Relaxed structures from a DFT study of an adlayer of CHC on Rh(111)

They can include metastable forms and reference structures, such as a clean host or a free molecule. Learned potentials proposed many of the starting structures, and made any amorphous part.

A slab (C2HRh64), relaxed in rev-vdW-DF2 with the first 32 atoms held:
67
Lattice="10.7803 0 0 -5.3901 9.336 0 0 0 25" pbc="T T F"
Rh 0 1.556 6
Rh 2.695 1.556 6
Rh 5.39 1.556 6
Rh 8.085 1.556 6
Rh -1.347 3.89 6
Rh 1.347 3.89 6
Rh 4.043 3.89 6
Rh 6.738 3.89 6
Rh -2.695 6.224 6
Rh 0 6.224 6
Rh 2.695 6.224 6
Rh 5.39 6.224 6
Rh -4.043 8.558 6
Rh -1.348 8.558 6
Rh 1.348 8.558 6
Rh 4.043 8.558 6
Rh 1.347 0.778 8.2
Rh 4.043 0.778 8.2
Rh 6.738 0.778 8.2
Rh 9.433 0.778 8.2
Rh 0 3.112 8.2
Rh 2.695 3.112 8.2
Rh 5.39 3.112 8.2
Rh 8.085 3.112 8.2
Rh -1.347 5.446 8.2
Rh 1.347 5.446 8.2
Rh 4.043 5.446 8.2
Rh 6.738 5.446 8.2
Rh -2.695 7.78 8.2
Rh 0 7.78 8.2
Rh 2.695 7.78 8.2
Rh 5.39 7.78 8.2
Rh 1.343 7.006 10.345
Rh 2.698 0.006 10.359
Rh 10.769 0.007 10.361
Rh 1.344 2.347 10.377
Rh 4.042 2.332 10.37
Rh 6.734 2.329 10.364
Rh 9.423 2.335 10.367
Rh 0.004 4.668 10.372
Rh 2.685 4.667 10.367
Rh 5.385 4.669 10.362
Rh 8.082 4.668 10.362
Rh -4.046 7.009 10.362
Rh -1.347 7.003 10.369
Rh 4.036 7.004 10.371
Rh 0.006 9.326 10.38
Rh 2.682 9.324 10.386
Rh 5.39 1.543 12.541
Rh 8.073 1.544 12.535
Rh -0.003 1.577 12.529
Rh 2.683 1.58 12.534
Rh -1.393 3.864 12.539
Rh 4.079 3.857 12.538
Rh 6.732 3.882 12.527
Rh -2.731 6.231 12.535
Rh 5.415 6.229 12.533
Rh -4.051 8.575 12.526
Rh -1.402 8.586 12.526
Rh 4.076 8.581 12.527
Rh 1.344 3.911 12.631
Rh -0.124 6.19 12.566
Rh 2.811 6.178 12.565
Rh 1.339 8.572 12.668
C 1.344 6.944 13.73
C 1.341 5.592 14.081
H 1.341 5.16 15.087

A slab (C2HRh64), relaxed in rev-vdW-DF2 with the first 32 atoms held:
67
Lattice="10.7803 0 0 -5.3901 9.336 0 0 0 25" pbc="T T F"
Rh 0 1.556 6
Rh 2.695 1.556 6
Rh 5.39 1.556 6
Rh 8.085 1.556 6
Rh -1.347 3.89 6
Rh 1.347 3.89 6
Rh 4.043 3.89 6
Rh 6.738 3.89 6
Rh -2.695 6.224 6
Rh 0 6.224 6
Rh 2.695 6.224 6
Rh 5.39 6.224 6
Rh -4.043 8.558 6
Rh -1.348 8.558 6
Rh 1.348 8.558 6
Rh 4.043 8.558 6
Rh 1.347 0.778 8.2
Rh 4.043 0.778 8.2
Rh 6.738 0.778 8.2
Rh 9.433 0.778 8.2
Rh 0 3.112 8.2
Rh 2.695 3.112 8.2
Rh 5.39 3.112 8.2
Rh 8.085 3.112 8.2
Rh -1.347 5.446 8.2
Rh 1.347 5.446 8.2
Rh 4.043 5.446 8.2
Rh 6.738 5.446 8.2
Rh -2.695 7.78 8.2
Rh 0 7.78 8.2
Rh 2.695 7.78 8.2
Rh 5.39 7.78 8.2
Rh 8.077 0 10.363
Rh 1.344 2.33 10.365
Rh 4.031 2.332 10.367
Rh 6.728 2.334 10.361
Rh 9.423 2.334 10.367
Rh -0.011 4.673 10.365
Rh 2.688 4.67 10.362
Rh 5.385 4.676 10.37
Rh 8.079 4.675 10.375
Rh -4.044 7.006 10.354
Rh -1.357 7.01 10.367
Rh 1.336 7.003 10.368
Rh 4.042 7 10.366
Rh -2.699 9.331 10.371
Rh -0.016 9.33 10.378
Rh 5.388 9.334 10.373
Rh -0.015 1.557 12.531
Rh 2.676 1.598 12.537
Rh 5.38 1.556 12.526
Rh 8.07 1.558 12.528
Rh -1.363 3.892 12.532
Rh 1.332 3.889 12.526
Rh 4.032 3.892 12.527
Rh 6.722 3.866 12.528
Rh 0.025 6.198 12.539
Rh 2.689 6.223 12.527
Rh 1.336 8.56 12.533
Rh 4 8.567 12.53
Rh -2.726 6.162 12.62
Rh 5.348 6.212 12.571
Rh -4.132 8.575 12.624
Rh -1.29 8.592 12.636
C -2.574 7.873 13.854
C -3.701 7.206 14.206
H 6.587 6.919 15.133

A slab (C2HRh64), relaxed in rev-vdW-DF2 with the first 32 atoms held:
67
Lattice="10.7803 0 0 -5.3901 9.336 0 0 0 25" pbc="T T F"
Rh 0 1.556 6
Rh 2.695 1.556 6
Rh 5.39 1.556 6
Rh 8.085 1.556 6
Rh -1.347 3.89 6
Rh 1.347 3.89 6
Rh 4.043 3.89 6
Rh 6.738 3.89 6
Rh -2.695 6.224 6
Rh 0 6.224 6
Rh 2.695 6.224 6
Rh 5.39 6.224 6
Rh -4.043 8.558 6
Rh -1.348 8.558 6
Rh 1.348 8.558 6
Rh 4.043 8.558 6
Rh 1.347 0.778 8.2
Rh 4.043 0.778 8.2
Rh 6.738 0.778 8.2
Rh 9.433 0.778 8.2
Rh 0 3.112 8.2
Rh 2.695 3.112 8.2
Rh 5.39 3.112 8.2
Rh 8.085 3.112 8.2
Rh -1.347 5.446 8.2
Rh 1.347 5.446 8.2
Rh 4.043 5.446 8.2
Rh 6.738 5.446 8.2
Rh -2.695 7.78 8.2
Rh 0 7.78 8.2
Rh 2.695 7.78 8.2
Rh 5.39 7.78 8.2
Rh 10.772 -0.001 10.363
Rh 1.337 2.333 10.366
Rh 4.038 2.33 10.364
Rh 6.726 2.331 10.367
Rh 9.422 2.333 10.361
Rh -2.7 4.676 10.371
Rh -0.006 4.675 10.374
Rh 2.683 4.673 10.365
Rh 5.383 4.67 10.362
Rh -1.349 7.005 10.354
Rh 1.338 7.009 10.367
Rh 4.03 7.003 10.368
Rh 6.737 7 10.366
Rh -2.697 9.334 10.373
Rh -0.004 9.331 10.371
Rh 2.678 9.33 10.379
Rh -0.016 1.558 12.528
Rh 2.68 1.557 12.53
Rh 5.371 1.598 12.537
Rh 8.073 1.555 12.526
Rh -1.363 3.865 12.528
Rh 1.332 3.891 12.532
Rh 4.027 3.888 12.526
Rh 6.728 3.892 12.527
Rh 2.72 6.198 12.538
Rh 5.384 6.223 12.527
Rh -4.085 8.567 12.53
Rh 4.03 8.559 12.533
Rh -2.736 6.213 12.573
Rh -0.029 6.16 12.619
Rh -1.438 8.576 12.623
Rh 1.402 8.59 12.638
C 0.115 7.867 13.854
C -1.015 7.2 14.2
H -1.509 6.91 15.127

A slab (C4H2Rh64), relaxed in rev-vdW-DF2 with the first 32 atoms held:
70
Lattice="10.7803 0 0 -5.3901 9.336 0 0 0 25" pbc="T T F"
Rh 0 1.556 6
Rh 2.695 1.556 6
Rh 5.39 1.556 6
Rh 8.085 1.556 6
Rh -1.347 3.89 6
Rh 1.347 3.89 6
Rh 4.043 3.89 6
Rh 6.738 3.89 6
Rh -2.695 6.224 6
Rh 0 6.224 6
Rh 2.695 6.224 6
Rh 5.39 6.224 6
Rh -4.043 8.558 6
Rh -1.348 8.558 6
Rh 1.348 8.558 6
Rh 4.043 8.558 6
Rh 1.347 0.778 8.2
Rh 4.043 0.778 8.2
Rh 6.738 0.778 8.2
Rh 9.433 0.778 8.2
Rh 0 3.112 8.2
Rh 2.695 3.112 8.2
Rh 5.39 3.112 8.2
Rh 8.085 3.112 8.2
Rh -1.347 5.446 8.2
Rh 1.347 5.446 8.2
Rh 4.043 5.446 8.2
Rh 6.738 5.446 8.2
Rh -2.695 7.78 8.2
Rh 0 7.78 8.2
Rh 2.695 7.78 8.2
Rh 5.39 7.78 8.2
Rh 5.388 0 10.348
Rh 2.693 4.668 10.348
Rh 2.695 0.01 10.378
Rh 10.769 0.005 10.361
Rh 1.359 2.337 10.367
Rh 4.042 2.321 10.383
Rh 6.722 2.318 10.381
Rh 9.422 2.339 10.355
Rh 0 4.678 10.378
Rh 5.382 4.661 10.369
Rh 8.074 4.673 10.361
Rh -1.337 7.005 10.367
Rh 1.347 6.989 10.383
Rh 4.027 6.986 10.381
Rh 6.727 7.007 10.355
Rh 2.687 9.329 10.369
Rh -0.047 1.542 12.53
Rh 8.115 1.561 12.519
Rh -1.386 3.913 12.528
Rh 6.756 3.871 12.538
Rh -2.742 6.21 12.53
Rh 5.42 6.229 12.519
Rh 4.061 8.539 12.538
Rh -4.082 8.581 12.528
Rh 2.64 1.601 12.628
Rh 4.155 3.834 12.577
Rh 1.212 3.871 12.57
Rh -0.056 6.268 12.628
Rh -1.483 8.539 12.57
Rh 1.46 8.502 12.577
Rh 5.43 1.528 12.661
Rh 2.735 6.196 12.661
C 2.676 4.593 13.755
C -0.019 9.261 13.755
C 2.695 3.241 14.091
C 0 7.909 14.091
H 2.721 2.793 15.091
H 0.026 7.461 15.091

A slab (C4H2Rh64), relaxed in rev-vdW-DF2 with the first 32 atoms held:
70
Lattice="10.7803 0 0 -5.3901 9.336 0 0 0 25" pbc="T T F"
Rh 0 1.556 6
Rh 2.695 1.556 6
Rh 5.39 1.556 6
Rh 8.085 1.556 6
Rh -1.347 3.89 6
Rh 1.347 3.89 6
Rh 4.043 3.89 6
Rh 6.738 3.89 6
Rh -2.695 6.224 6
Rh 0 6.224 6
Rh 2.695 6.224 6
Rh 5.39 6.224 6
Rh -4.043 8.558 6
Rh -1.348 8.558 6
Rh 1.348 8.558 6
Rh 4.043 8.558 6
Rh 1.347 0.778 8.2
Rh 4.043 0.778 8.2
Rh 6.738 0.778 8.2
Rh 9.433 0.778 8.2
Rh 0 3.112 8.2
Rh 2.695 3.112 8.2
Rh 5.39 3.112 8.2
Rh 8.085 3.112 8.2
Rh -1.347 5.446 8.2
Rh 1.347 5.446 8.2
Rh 4.043 5.446 8.2
Rh 6.738 5.446 8.2
Rh -2.695 7.78 8.2
Rh 0 7.78 8.2
Rh 2.695 7.78 8.2
Rh 5.39 7.78 8.2
Rh 4.04 2.332 10.344
Rh 0.003 0.004 10.352
Rh 8.077 0.005 10.353
Rh 1.356 2.329 10.375
Rh 6.726 2.332 10.372
Rh -1.349 2.351 10.371
Rh -2.696 4.669 10.363
Rh -0.001 4.667 10.359
Rh 2.699 4.658 10.37
Rh 5.381 4.655 10.378
Rh -1.351 7.019 10.359
Rh 1.341 6.999 10.375
Rh 4.039 7 10.358
Rh 6.736 7.002 10.37
Rh -2.683 9.327 10.384
Rh -0.017 9.322 10.384
Rh -0.033 1.573 12.537
Rh 8.109 1.569 12.532
Rh 1.343 3.881 12.529
Rh 6.733 3.879 12.526
Rh 2.722 6.211 12.543
Rh 5.351 6.217 12.539
Rh 1.422 8.543 12.529
Rh -4.13 8.557 12.53
Rh 4.037 8.562 12.524
Rh 2.584 1.506 12.576
Rh 5.497 1.499 12.57
Rh -1.351 3.914 12.632
Rh -2.814 6.204 12.566
Rh 0.105 6.197 12.57
Rh 4.036 3.902 12.664
Rh -1.351 8.584 12.841
C 4.046 2.293 13.735
C -1.358 6.875 13.767
C -1.363 5.517 14.091
C 4.042 0.971 14.171
H -1.367 5.074 15.094
H 4.042 0.625 15.209

A slab (C4H2Rh64), relaxed in rev-vdW-DF2 with the first 32 atoms held:
70
Lattice="10.7803 0 0 -5.3901 9.336 0 0 0 25" pbc="T T F"
Rh 0 1.556 6
Rh 2.695 1.556 6
Rh 5.39 1.556 6
Rh 8.085 1.556 6
Rh -1.347 3.89 6
Rh 1.347 3.89 6
Rh 4.043 3.89 6
Rh 6.738 3.89 6
Rh -2.695 6.224 6
Rh 0 6.224 6
Rh 2.695 6.224 6
Rh 5.39 6.224 6
Rh -4.043 8.558 6
Rh -1.348 8.558 6
Rh 1.348 8.558 6
Rh 4.043 8.558 6
Rh 1.347 0.778 8.2
Rh 4.043 0.778 8.2
Rh 6.738 0.778 8.2
Rh 9.433 0.778 8.2
Rh 0 3.112 8.2
Rh 2.695 3.112 8.2
Rh 5.39 3.112 8.2
Rh 8.085 3.112 8.2
Rh -1.347 5.446 8.2
Rh 1.347 5.446 8.2
Rh 4.043 5.446 8.2
Rh 6.738 5.446 8.2
Rh -2.695 7.78 8.2
Rh 0 7.78 8.2
Rh 2.695 7.78 8.2
Rh 5.39 7.78 8.2
Rh 5.393 4.675 10.345
Rh 5.386 9.331 10.342
Rh 5.38 0.009 10.376
Rh 8.087 0.006 10.373
Rh 1.344 2.33 10.368
Rh 4.047 2.326 10.365
Rh 6.736 2.324 10.375
Rh 9.422 2.329 10.367
Rh -0.005 4.674 10.356
Rh 2.699 4.669 10.363
Rh 8.078 4.675 10.375
Rh -1.364 7.012 10.355
Rh 1.35 7.01 10.354
Rh 4.053 6.995 10.391
Rh 6.72 7.004 10.403
Rh -2.718 9.333 10.376
Rh 2.688 1.547 12.525
Rh -1.323 3.945 12.539
Rh 1.322 3.918 12.532
Rh -0.014 6.247 12.523
Rh 2.628 6.227 12.522
Rh -2.663 6.253 12.537
Rh -1.364 8.578 12.536
Rh 1.288 8.565 12.537
Rh 8.127 1.516 12.645
Rh 5.403 1.571 12.634
Rh 0.018 1.662 12.566
Rh 3.924 3.85 12.559
Rh 6.871 3.833 12.567
Rh 3.943 8.47 12.572
Rh 5.392 6.186 12.659
Rh -4.033 8.536 12.658
C 10.746 0.006 13.741
C 5.393 4.568 13.733
C 9.577 0.688 14.089
C 5.389 3.214 14.078
H 9.205 0.912 15.095
H 5.38 2.783 15.085

A slab (C4H2Rh64), relaxed in rev-vdW-DF2 with the first 32 atoms held:
70
Lattice="10.7803 0 0 -5.3901 9.336 0 0 0 25" pbc="T T F"
Rh 0 1.556 6
Rh 2.695 1.556 6
Rh 5.39 1.556 6
Rh 8.085 1.556 6
Rh -1.347 3.89 6
Rh 1.347 3.89 6
Rh 4.043 3.89 6
Rh 6.738 3.89 6
Rh -2.695 6.224 6
Rh 0 6.224 6
Rh 2.695 6.224 6
Rh 5.39 6.224 6
Rh -4.043 8.558 6
Rh -1.348 8.558 6
Rh 1.348 8.558 6
Rh 4.043 8.558 6
Rh 1.347 0.778 8.2
Rh 4.043 0.778 8.2
Rh 6.738 0.778 8.2
Rh 9.433 0.778 8.2
Rh 0 3.112 8.2
Rh 2.695 3.112 8.2
Rh 5.39 3.112 8.2
Rh 8.085 3.112 8.2
Rh -1.347 5.446 8.2
Rh 1.347 5.446 8.2
Rh 4.043 5.446 8.2
Rh 6.738 5.446 8.2
Rh -2.695 7.78 8.2
Rh 0 7.78 8.2
Rh 2.695 7.78 8.2
Rh 5.39 7.78 8.2
Rh -2.698 4.672 10.342
Rh 1.339 7.008 10.339
Rh 8.085 0.004 10.38
Rh 1.349 2.338 10.355
Rh 4.041 2.342 10.364
Rh 6.744 2.332 10.369
Rh 9.425 2.329 10.362
Rh -0.001 4.674 10.379
Rh 2.688 4.691 10.374
Rh 5.388 4.674 10.368
Rh -1.359 7 10.389
Rh 4.031 7.003 10.371
Rh 6.739 6.989 10.383
Rh -2.687 9.325 10.369
Rh -0.011 9.334 10.366
Rh 5.392 9.325 10.367
Rh 0.055 1.517 12.535
Rh 2.699 1.536 12.529
Rh 5.324 1.585 12.541
Rh 1.373 3.846 12.524
Rh 4 3.908 12.545
Rh 5.331 6.254 12.535
Rh -4.021 8.541 12.543
Rh 4.071 8.602 12.527
Rh 8.1 1.596 12.637
Rh -1.239 3.825 12.561
Rh 6.609 3.862 12.565
Rh -0.056 6.176 12.561
Rh -1.35 8.542 12.641
Rh 1.361 8.708 12.566
Rh -2.744 6.216 12.669
Rh 2.705 6.231 12.66
C 8.07 4.592 13.737
C 1.327 7.071 13.741
C 8.096 3.238 14.084
C 0.137 7.718 14.081
H 8.106 2.807 15.092
H -0.264 7.914 15.08

A slab (C6H3Rh64), relaxed in rev-vdW-DF2 with the first 32 atoms held:
73
Lattice="10.7803 0 0 -5.3901 9.336 0 0 0 25" pbc="T T F"
Rh 0 1.556 6
Rh 2.695 1.556 6
Rh 5.39 1.556 6
Rh 8.085 1.556 6
Rh -1.347 3.89 6
Rh 1.347 3.89 6
Rh 4.043 3.89 6
Rh 6.738 3.89 6
Rh -2.695 6.224 6
Rh 0 6.224 6
Rh 2.695 6.224 6
Rh 5.39 6.224 6
Rh -4.043 8.558 6
Rh -1.348 8.558 6
Rh 1.348 8.558 6
Rh 4.043 8.558 6
Rh 1.347 0.778 8.2
Rh 4.043 0.778 8.2
Rh 6.738 0.778 8.2
Rh 9.433 0.778 8.2
Rh 0 3.112 8.2
Rh 2.695 3.112 8.2
Rh 5.39 3.112 8.2
Rh 8.085 3.112 8.2
Rh -1.347 5.446 8.2
Rh 1.347 5.446 8.2
Rh 4.043 5.446 8.2
Rh 6.738 5.446 8.2
Rh -2.695 7.78 8.2
Rh 0 7.78 8.2
Rh 2.695 7.78 8.2
Rh 5.39 7.78 8.2
Rh 5.401 4.677 10.341
Rh -1.364 7.011 10.337
Rh 5.389 9.323 10.337
Rh 8.079 0.004 10.386
Rh 1.341 2.327 10.361
Rh 4.052 2.325 10.364
Rh 6.734 2.33 10.376
Rh 9.416 2.333 10.357
Rh -2.693 4.689 10.392
Rh -0.006 4.678 10.36
Rh 2.702 4.669 10.356
Rh 1.351 7.015 10.356
Rh 4.058 6.995 10.393
Rh 6.736 7.002 10.428
Rh -2.713 9.33 10.384
Rh 0.002 9.335 10.384
Rh 2.663 1.583 12.529
Rh -1.32 3.904 12.527
Rh 1.344 3.893 12.531
Rh 2.684 6.194 12.528
Rh 8.114 1.509 12.643
Rh 5.407 1.613 12.644
Rh 0.008 1.66 12.561
Rh 6.877 3.844 12.568
Rh 3.942 3.859 12.559
Rh 0.077 6.164 12.562
Rh 3.924 8.46 12.577
Rh 1.278 8.553 12.641
Rh -1.389 8.702 12.568
Rh 5.403 6.191 12.657
Rh -2.676 6.256 12.66
Rh -4.09 8.57 12.653
C 5.405 4.587 13.748
C 10.699 0.028 13.756
C -1.293 7.062 13.754
C 9.527 0.709 14.093
C 5.396 3.235 14.092
C -0.12 7.733 14.096
H 9.159 0.938 15.099
H 5.378 2.805 15.1
H 0.261 7.939 15.103

A slab (C6H3Rh64), relaxed in rev-vdW-DF2 with the first 32 atoms held:
73
Lattice="10.7803 0 0 -5.3901 9.336 0 0 0 25" pbc="T T F"
Rh 0 1.556 6
Rh 2.695 1.556 6
Rh 5.39 1.556 6
Rh 8.085 1.556 6
Rh -1.347 3.89 6
Rh 1.347 3.89 6
Rh 4.043 3.89 6
Rh 6.738 3.89 6
Rh -2.695 6.224 6
Rh 0 6.224 6
Rh 2.695 6.224 6
Rh 5.39 6.224 6
Rh -4.043 8.558 6
Rh -1.348 8.558 6
Rh 1.348 8.558 6
Rh 4.043 8.558 6
Rh 1.347 0.778 8.2
Rh 4.043 0.778 8.2
Rh 6.738 0.778 8.2
Rh 9.433 0.778 8.2
Rh 0 3.112 8.2
Rh 2.695 3.112 8.2
Rh 5.39 3.112 8.2
Rh 8.085 3.112 8.2
Rh -1.347 5.446 8.2
Rh 1.347 5.446 8.2
Rh 4.043 5.446 8.2
Rh 6.738 5.446 8.2
Rh -2.695 7.78 8.2
Rh 0 7.78 8.2
Rh 2.695 7.78 8.2
Rh 5.39 7.78 8.2
Rh 2.689 4.671 10.34
Rh -1.346 7.003 10.331
Rh 5.384 9.332 10.339
Rh 2.692 0.003 10.386
Rh 1.342 2.317 10.388
Rh 4.027 2.334 10.361
Rh 6.741 2.344 10.353
Rh 9.434 2.326 10.371
Rh -2.683 4.686 10.382
Rh 0.001 4.667 10.377
Rh 5.39 4.682 10.379
Rh 1.358 7.003 10.382
Rh 4.043 6.989 10.392
Rh 6.737 7 10.378
Rh 0.008 9.332 10.367
Rh 2.69 9.326 10.38
Rh 5.435 1.58 12.538
Rh 8.03 1.559 12.518
Rh -1.373 3.841 12.539
Rh 6.771 3.917 12.539
Rh 2.723 1.618 12.637
Rh 1.242 3.829 12.573
Rh 4.175 3.865 12.564
Rh 0.043 6.174 12.552
Rh 5.437 6.264 12.632
Rh 1.314 8.544 12.649
Rh 3.912 8.504 12.582
Rh -3.977 8.558 12.559
Rh -1.348 8.687 12.564
Rh -0.063 1.544 12.659
Rh -2.68 6.204 12.664
Rh 2.694 6.179 12.661
C 2.733 4.581 13.763
C -1.322 7.044 13.767
C 5.36 9.294 13.771
C 2.656 3.233 14.103
C -0.152 7.714 14.11
C 5.365 7.943 14.101
H 2.61 2.792 15.105
H 5.369 7.478 15.092
H 0.249 7.918 15.108

A slab (C6H3Rh64), relaxed in rev-vdW-DF2 with the first 32 atoms held:
73
Lattice="10.7803 0 0 -5.3901 9.336 0 0 0 25" pbc="T T F"
Rh 0 1.556 6
Rh 2.695 1.556 6
Rh 5.39 1.556 6
Rh 8.085 1.556 6
Rh -1.347 3.89 6
Rh 1.347 3.89 6
Rh 4.043 3.89 6
Rh 6.738 3.89 6
Rh -2.695 6.224 6
Rh 0 6.224 6
Rh 2.695 6.224 6
Rh 5.39 6.224 6
Rh -4.043 8.558 6
Rh -1.348 8.558 6
Rh 1.348 8.558 6
Rh 4.043 8.558 6
Rh 1.347 0.778 8.2
Rh 4.043 0.778 8.2
Rh 6.738 0.778 8.2
Rh 9.433 0.778 8.2
Rh 0 3.112 8.2
Rh 2.695 3.112 8.2
Rh 5.39 3.112 8.2
Rh 8.085 3.112 8.2
Rh -1.347 5.446 8.2
Rh 1.347 5.446 8.2
Rh 4.043 5.446 8.2
Rh 6.738 5.446 8.2
Rh -2.695 7.78 8.2
Rh 0 7.78 8.2
Rh 2.695 7.78 8.2
Rh 5.39 7.78 8.2
Rh 5.389 0.001 10.342
Rh 2.688 4.667 10.343
Rh 8.078 4.668 10.336
Rh 2.694 0.008 10.374
Rh 10.77 0.009 10.364
Rh 1.353 2.341 10.362
Rh 4.04 2.322 10.379
Rh 6.727 2.324 10.389
Rh 9.421 2.352 10.369
Rh -0.011 4.675 10.398
Rh 5.384 4.663 10.378
Rh -1.339 6.999 10.378
Rh 1.346 6.988 10.38
Rh 4.037 6.979 10.389
Rh 6.721 7 10.358
Rh 2.693 9.334 10.365
Rh 8.115 1.526 12.512
Rh -0.045 1.553 12.541
Rh 4.07 8.529 12.54
Rh -4.082 8.617 12.534
Rh 5.414 1.531 12.648
Rh 2.631 1.585 12.612
Rh 4.078 3.827 12.573
Rh 6.673 3.823 12.583
Rh -1.356 3.888 12.646
Rh 1.239 3.869 12.585
Rh 5.415 6.229 12.608
Rh -2.728 6.307 12.564
Rh -0.014 6.289 12.605
Rh 1.461 8.513 12.582
Rh -1.46 8.561 12.575
Rh 2.739 6.212 12.653
C -2.696 4.67 13.799
C 2.654 4.662 13.811
C -0.002 9.301 13.781
C 2.685 3.312 14.125
C 6.911 5.343 14.113
C 0.013 7.949 14.098
H 2.714 2.816 15.099
H 6.479 5.581 15.089
H 0.027 7.473 15.084

A slab (C6H3Rh64), relaxed in rev-vdW-DF2 with the first 32 atoms held:
73
Lattice="10.7803 0 0 -5.3901 9.336 0 0 0 25" pbc="T T F"
Rh 0 1.556 6
Rh 2.695 1.556 6
Rh 5.39 1.556 6
Rh 8.085 1.556 6
Rh -1.347 3.89 6
Rh 1.347 3.89 6
Rh 4.043 3.89 6
Rh 6.738 3.89 6
Rh -2.695 6.224 6
Rh 0 6.224 6
Rh 2.695 6.224 6
Rh 5.39 6.224 6
Rh -4.043 8.558 6
Rh -1.348 8.558 6
Rh 1.348 8.558 6
Rh 4.043 8.558 6
Rh 1.347 0.778 8.2
Rh 4.043 0.778 8.2
Rh 6.738 0.778 8.2
Rh 9.433 0.778 8.2
Rh 0 3.112 8.2
Rh 2.695 3.112 8.2
Rh 5.39 3.112 8.2
Rh 8.085 3.112 8.2
Rh -1.347 5.446 8.2
Rh 1.347 5.446 8.2
Rh 4.043 5.446 8.2
Rh 6.738 5.446 8.2
Rh -2.695 7.78 8.2
Rh 0 7.78 8.2
Rh 2.695 7.78 8.2
Rh 5.39 7.78 8.2
Rh -0.005 4.671 10.336
Rh 5.4 4.675 10.341
Rh 5.38 9.334 10.335
Rh 5.383 0.008 10.37
Rh 8.084 0.008 10.371
Rh -1.354 2.345 10.389
Rh 1.343 2.334 10.376
Rh 4.049 2.326 10.357
Rh 6.743 2.328 10.374
Rh -2.689 4.672 10.393
Rh 2.703 4.672 10.37
Rh -1.361 7.004 10.362
Rh 1.359 6.999 10.363
Rh 4.048 6.988 10.401
Rh 6.722 6.998 10.394
Rh -2.722 9.333 10.37
Rh 2.709 1.537 12.528
Rh -2.704 6.275 12.532
Rh -1.378 8.604 12.537
Rh 1.293 8.612 12.544
Rh 0.023 1.614 12.558
Rh 5.417 1.569 12.624
Rh 1.418 3.838 12.565
Rh 4.003 3.831 12.55
Rh 6.859 3.836 12.582
Rh 2.622 6.218 12.625
Rh -0.044 6.366 12.568
Rh 3.925 8.468 12.572
Rh 8.138 1.531 12.651
Rh -1.331 3.932 12.66
Rh 5.377 6.199 12.653
Rh -4.037 8.536 12.652
C 5.419 4.624 13.781
C 0.037 4.745 13.77
C 5.346 9.304 13.753
C 9.588 0.674 14.101
C 5.404 3.272 14.107
C 1.226 5.395 14.095
H 9.224 0.927 15.102
H 5.387 2.804 15.096
H 1.625 5.603 15.094

A slab (C8H4Rh64), relaxed in rev-vdW-DF2 with the first 32 atoms held:
76
Lattice="10.7803 0 0 -5.3901 9.336 0 0 0 25" pbc="T T F"
Rh 0 1.556 6
Rh 2.695 1.556 6
Rh 5.39 1.556 6
Rh 8.085 1.556 6
Rh -1.347 3.89 6
Rh 1.347 3.89 6
Rh 4.043 3.89 6
Rh 6.738 3.89 6
Rh -2.695 6.224 6
Rh 0 6.224 6
Rh 2.695 6.224 6
Rh 5.39 6.224 6
Rh -4.043 8.558 6
Rh -1.348 8.558 6
Rh 1.348 8.558 6
Rh 4.043 8.558 6
Rh 1.347 0.778 8.2
Rh 4.043 0.778 8.2
Rh 6.738 0.778 8.2
Rh 9.433 0.778 8.2
Rh 0 3.112 8.2
Rh 2.695 3.112 8.2
Rh 5.39 3.112 8.2
Rh 8.085 3.112 8.2
Rh -1.347 5.446 8.2
Rh 1.347 5.446 8.2
Rh 4.043 5.446 8.2
Rh 6.738 5.446 8.2
Rh -2.695 7.78 8.2
Rh 0 7.78 8.2
Rh 2.695 7.78 8.2
Rh 5.39 7.78 8.2
Rh 6.74 2.34 10.332
Rh 2.691 4.663 10.332
Rh -1.345 7.008 10.332
Rh 5.386 9.331 10.332
Rh 2.697 0.007 10.387
Rh 5.406 0.01 10.387
Rh -1.344 2.336 10.377
Rh 1.347 2.316 10.387
Rh 4.042 2.33 10.377
Rh -2.68 4.678 10.387
Rh -0.006 4.663 10.387
Rh 5.392 4.676 10.387
Rh 1.351 7.004 10.377
Rh 4.042 6.984 10.387
Rh 6.737 6.998 10.377
Rh 2.689 9.331 10.387
Rh 8.123 1.486 12.555
Rh 2.734 1.614 12.644
Rh -1.379 3.827 12.644
Rh 1.238 3.816 12.576
Rh 4.122 3.893 12.555
Rh 6.747 4.022 12.577
Rh 0.038 6.154 12.555
Rh 5.429 6.283 12.644
Rh 1.316 8.495 12.644
Rh 3.933 8.484 12.576
Rh -3.963 8.56 12.555
Rh -1.338 8.69 12.577
Rh -0.012 1.52 12.654
Rh 5.416 1.585 12.654
Rh 2.683 6.188 12.654
Rh -2.67 6.253 12.654
C 6.787 2.359 13.781
C 2.698 4.612 13.781
C -1.298 7.027 13.781
C 5.393 9.28 13.782
C 7.932 3.075 14.115
C 2.648 3.263 14.115
C -0.154 7.743 14.115
C 5.344 7.931 14.115
H 2.627 2.808 15.111
H 8.316 3.32 15.111
H 5.323 7.477 15.111
H 0.231 7.988 15.111
